Relaxed structures: P63/mmc Zr(10-10) on Pnma TiSi(210)

3 cells of Zr(10-10) on 1 of TiSi(210), with [0001] along [001]; the film is strained by +0.3% and −3.0% in the plane and +1.1% along its normal. The learned potential PET-MAD placed the film on the substrate, for up to three pairs of terminations. DFT then relaxed up to 6 Å on each side of the interface, with the rest of the substrate held and the rest of the film rigid, and the same atoms of each slab alone.

The interface (Si20Ti20Zr30), relaxed in r2SCAN+rVV10:
70
Lattice="4.9881 0 0 0 9.7399 0 0 0 38.4" pbc="T T F"
Si 0.737 1.668 6.975
Si 1.755 6.538 6.974
Ti 1.88 4.033 7.414
Ti 0.613 8.901 7.412
Si 4.323 3.433 7.688
Si 3.159 8.303 7.686
Ti 3.141 1.139 7.831
Ti 4.34 6.01 7.833
Ti 0.654 1.777 9.643
Si 0.66 4.338 9.557
Ti 1.839 6.647 9.643
Si 1.832 9.208 9.556
Ti 3.108 3.752 10.154
Ti 4.372 8.623 10.154
Si 3.243 1.203 10.334
Si 4.238 6.073 10.334
Si 1.772 2.121 11.949
Si 0.722 6.991 11.949
Ti 0.639 4.425 12.095
Ti 1.855 9.295 12.095
Ti 4.349 1.549 12.586
Ti 3.133 6.419 12.586
Si 3.213 3.861 12.723
Si 4.258 8.713 12.756
Si 0.744 9.66 14.338
Si 1.76 4.806 14.363
Ti 1.874 2.238 14.48
Ti 0.628 7.118 14.57
Ti 4.339 4.227 15.008
Si 4.276 1.642 15.126
Ti 3.131 9.084 15.123
Si 3.162 6.532 15.161
Si 0.756 2.587 16.719
Ti 0.672 0.044 16.791
Ti 1.934 4.828 16.892
Si 1.76 7.424 17.139
Ti 4.324 6.831 17.316
Ti 3.163 1.976 17.396
Si 4.391 4.291 17.668
Si 3.273 9.161 17.898
Zr 0.776 2.544 19.362
Zr 0.729 8.929 19.441
Zr 0.867 5.8 19.496
Zr 3.256 4.146 20.131
Zr 3.272 7.419 20.216
Zr 3.232 0.92 20.308
Zr 0.76 0.89 22.207
Zr 0.767 4.097 22.174
Zr 0.76 7.395 22.206
Zr 3.252 2.517 23.128
Zr 3.253 5.755 23.087
Zr 3.258 9.009 23.107
Zr 0.758 2.5 25.002
Zr 0.758 5.747 25.002
Zr 0.758 8.994 25.002
Zr 3.251 0.883 25.966
Zr 3.251 4.13 25.966
Zr 3.251 7.376 25.966
Zr 0.754 0.873 27.809
Zr 0.754 4.12 27.809
Zr 0.754 7.366 27.809
Zr 3.247 2.5 28.762
Zr 3.247 5.746 28.762
Zr 3.247 8.993 28.762
Zr 0.759 2.487 30.572
Zr 0.759 5.734 30.572
Zr 0.759 8.98 30.572
Zr 3.251 0.869 31.516
Zr 3.251 4.116 31.516
Zr 3.251 7.362 31.516

The strained slab of P63/mmc Zr(10-10) alone (Zr30), relaxed in r2SCAN+rVV10:
30
Lattice="4.9881 0 0 0 9.7399 0 0 0 25.6" pbc="T T F"
Zr 0.753 2.459 6.689
Zr 0.753 5.708 6.691
Zr 0.752 8.954 6.69
Zr 3.245 0.839 7.655
Zr 3.246 4.086 7.657
Zr 3.245 7.332 7.655
Zr 0.751 0.829 9.493
Zr 0.751 4.076 9.493
Zr 0.751 7.323 9.492
Zr 3.244 2.454 10.486
Zr 3.244 5.7 10.486
Zr 3.244 8.947 10.486
Zr 0.751 2.449 12.322
Zr 0.751 5.696 12.322
Zr 0.751 8.942 12.322
Zr 3.244 0.832 13.286
Zr 3.244 4.078 13.286
Zr 3.244 7.325 13.286
Zr 0.748 0.822 15.13
Zr 0.748 4.069 15.13
Zr 0.748 7.315 15.13
Zr 3.24 2.449 16.083
Zr 3.24 5.695 16.083
Zr 3.24 8.942 16.083
Zr 0.752 2.436 17.892
Zr 0.752 5.682 17.892
Zr 0.752 8.929 17.892
Zr 3.244 0.818 18.836
Zr 3.244 4.065 18.836
Zr 3.244 7.311 18.836
